Relaxed structures: R-3c CaCO3(10-11) on Pna21 CdP2(110)

2 cells of CaCO3(10-11) on 1 of CdP2(110), with [1-210] along [001]; the film is strained by +3.3% and −2.2% in the plane and +0.1% along its normal. The learned potential PET-MAD placed the film on the substrate, for up to three pairs of terminations. DFT then relaxed up to 6 Å on each side of the interface, with the rest of the substrate held and the rest of the film rigid, and the same atoms of each slab alone.

The interface (18 C, 18 Ca, 16 Cd, 54 O and 32 P atoms), relaxed in r2SCAN+rVV10:
138
Lattice="5.1701 0 0 0 11.2949 0 0 0 50.4" pbc="T T F"
Cd 5.105 5.993 6.74
P 3.221 9.581 6.699
P 0.976 3.794 6.764
P 4.309 2.544 6.973
Cd 4.967 0.154 7.223
P 4.224 8.005 7.774
P 1.794 10.247 8.274
P 1.817 4.218 8.759
P 3.459 2.763 8.955
P 0.753 8.547 9.097
Cd 2.494 6.636 9.197
Cd 2.604 0.572 10.073
Cd 0.042 3.711 10.579
Cd 0.003 8.829 11.539
P 3.357 6.992 11.602
P 0.772 1.453 11.662
P 4.375 11.218 11.863
P 4.375 5.267 12.42
P 1.79 7.653 12.997
P 1.79 1.702 13.555
P 3.357 0.171 13.756
P 0.772 5.928 13.815
Cd 2.588 4.091 13.878
Cd 2.588 9.221 14.829
Cd 0.003 1.115 15.333
P 3.357 4.408 16.347
Cd 0.003 6.245 16.283
P 0.772 10.164 16.406
P 4.375 8.634 16.607
P 4.375 2.683 17.165
P 1.79 5.069 17.741
P 1.79 10.413 18.299
P 3.357 8.882 18.5
Cd 2.588 1.507 18.623
P 0.772 3.344 18.559
Cd 2.631 6.616 19.54
Cd 5.16 9.844 20.077
Cd 5.144 3.621 21.026
P 0.775 7.556 21.017
P 3.334 1.78 21.131
P 4.39 6.039 21.319
P 4.426 0.101 21.97
P 1.713 2.403 22.529
P 1.748 7.865 22.906
P 3.45 6.539 23.224
Cd 2.486 10.249 23.156
P 0.677 0.785 23.546
Cd 2.583 4.297 23.836
O 3.697 9.526 25.194
Ca 0.118 7.609 25.274
O 0.746 5.197 25.36
O 3.917 4.223 25.807
O 1.573 9.338 25.94
C 5.154 4.406 26.074
C 2.83 9.493 26.162
Ca 0.027 10.97 26.854
O 1.859 0.97 27.098
O 0.515 3.86 27.105
O 4.057 6.864 27.144
Ca 2.378 5.211 27.245
O 3.281 9.646 27.346
O 1.001 7.074 27.818
O 3.895 1.234 27.974
C 2.604 1.254 28.078
C 4.906 7.05 28.1
O 0.609 10.065 29.048
Ca 0.049 2.76 29.089
O 3.436 4.34 29.082
O 2.082 1.595 29.224
Ca 2.451 8.593 29.169
O 4.486 7.244 29.287
O 1.407 4.632 29.962
C 2.688 4.55 30.11
O 3.865 10.156 30.215
C 5.149 10.194 30.161
Ca 2.571 0.498 31.215
O 4.486 1.933 31.176
Ca 5.156 6.146 31.215
O 1.901 7.58 31.176
O 3.243 4.71 31.252
O 0.658 10.358 31.252
O 1.262 2.175 32.265
C 5.139 2.174 32.265
C 2.554 7.822 32.265
O 3.847 7.823 32.265
Ca 2.57 3.851 33.316
O 0.657 5.287 33.279
Ca 5.155 9.499 33.316
O 3.242 10.934 33.279
O 4.484 2.417 33.353
O 1.899 8.065 33.353
C 0.005 5.524 34.369
O 3.881 5.529 34.368
O 1.296 11.176 34.368
C 2.59 11.171 34.369
Ca 5.156 1.558 35.418
O 1.901 2.993 35.379
Ca 2.571 7.206 35.418
O 4.486 8.64 35.379
O 3.243 0.123 35.455
O 0.658 5.77 35.455
C 2.554 3.235 36.468
O 3.847 3.235 36.467
O 1.262 8.883 36.467
C 5.139 8.882 36.468
O 0.657 0.7 37.482
Ca 5.155 4.912 37.519
O 3.242 6.347 37.482
Ca 2.57 10.559 37.519
O 1.899 3.477 37.556
O 4.484 9.125 37.556
C 0.034 0.883 38.589
O 3.918 0.851 38.646
O 1.331 6.524 38.638
C 2.615 6.535 38.586
O 2.046 9.364 39.348
O 4.529 3.844 39.486
O 0.72 1.076 39.661
Ca 2.557 2.571 39.698
O 3.299 6.726 39.665
Ca 5.148 8.201 39.665
C 2.416 9.666 40.527
C 5.044 4.154 40.637
O 1.168 4.166 40.747
O 3.66 9.696 40.86
O 1.505 9.874 41.411
O 4.295 4.424 41.617
Ca 2.501 5.806 41.623
Ca 5.013 0.278 41.66
O 3.008 1.472 41.715
O 0.572 7.202 41.873
C 2.587 0.829 42.76
O 3.726 7.416 42.832
C 5 7.69 42.815
O 1.392 0.88 43.156
O 3.44 0.043 43.362
Ca 2.484 9.288 43.383
O 0.311 8.469 43.701

The strained slab of R-3c CaCO3(10-11) alone (18 C, 18 Ca and 54 O atoms), relaxed in r2SCAN+rVV10:
90
Lattice="5.1701 0 0 0 11.2949 0 0 0 32" pbc="T T F"
O 2.836 8.139 6.698
O 0.806 5.356 7.018
Ca 5.065 7.415 6.968
O 3.955 4.443 7.228
C 5.149 4.54 7.621
C 2.4 8.964 7.57
O 1.134 9.274 7.568
O 3.179 9.457 8.479
O 1.71 0.943 8.746
O 0.43 3.909 8.661
Ca 2.409 5.137 8.688
Ca 5.064 10.89 8.74
O 4.101 6.79 8.937
O 1.075 7.004 9.523
O 3.743 1.237 9.634
C 2.447 1.237 9.729
C 4.994 7.023 9.834
Ca 5.121 2.839 10.678
O 3.277 4.338 10.698
Ca 2.546 8.504 10.71
O 0.691 9.968 10.697
O 1.916 1.558 10.873
O 4.601 7.333 11.008
O 1.306 4.561 11.723
O 3.893 10.176 11.728
C 2.594 4.531 11.774
C 0.011 10.165 11.778
Ca 2.55 0.5 12.844
O 4.465 1.935 12.805
Ca 5.135 6.148 12.844
O 1.88 7.582 12.805
O 3.222 4.712 12.881
O 0.637 10.36 12.881
O 1.241 2.177 13.894
C 5.118 2.177 13.894
C 2.533 7.824 13.894
O 3.826 7.825 13.894
Ca 2.549 3.854 14.945
O 0.636 5.289 14.909
Ca 5.134 9.501 14.945
O 3.221 10.937 14.909
O 4.463 2.419 14.982
O 1.878 8.067 14.982
O 3.86 5.531 15.997
C 5.154 5.526 15.998
O 1.275 11.178 15.997
C 2.569 11.173 15.998
Ca 5.135 1.56 17.047
O 1.88 2.995 17.008
Ca 2.55 7.208 17.047
O 4.465 8.642 17.008
O 3.222 0.125 17.084
O 0.637 5.772 17.084
C 2.533 3.237 18.097
O 3.826 3.237 18.096
O 1.241 8.885 18.096
C 5.118 8.884 18.097
O 0.636 0.702 19.111
Ca 5.134 4.914 19.148
O 3.221 6.349 19.111
Ca 2.549 10.561 19.148
O 1.878 3.479 19.185
O 4.463 9.127 19.185
C 0.013 0.885 20.218
C 2.594 6.537 20.215
O 3.897 0.853 20.275
O 1.31 6.527 20.267
O 2.025 9.366 20.977
O 4.508 3.846 21.115
O 0.699 1.078 21.291
Ca 2.536 2.573 21.327
O 3.278 6.728 21.294
Ca 5.127 8.204 21.294
C 2.395 9.668 22.156
C 5.023 4.156 22.266
O 1.147 4.168 22.376
O 3.639 9.698 22.489
O 1.484 9.877 23.04
O 4.274 4.426 23.246
Ca 4.992 0.28 23.289
O 2.987 1.474 23.344
Ca 2.48 5.808 23.252
O 0.551 7.205 23.502
C 2.566 0.831 24.389
C 4.979 7.692 24.445
O 3.705 7.418 24.461
O 1.371 0.882 24.785
O 3.419 0.045 24.991
Ca 2.463 9.29 25.012
O 0.29 8.472 25.33
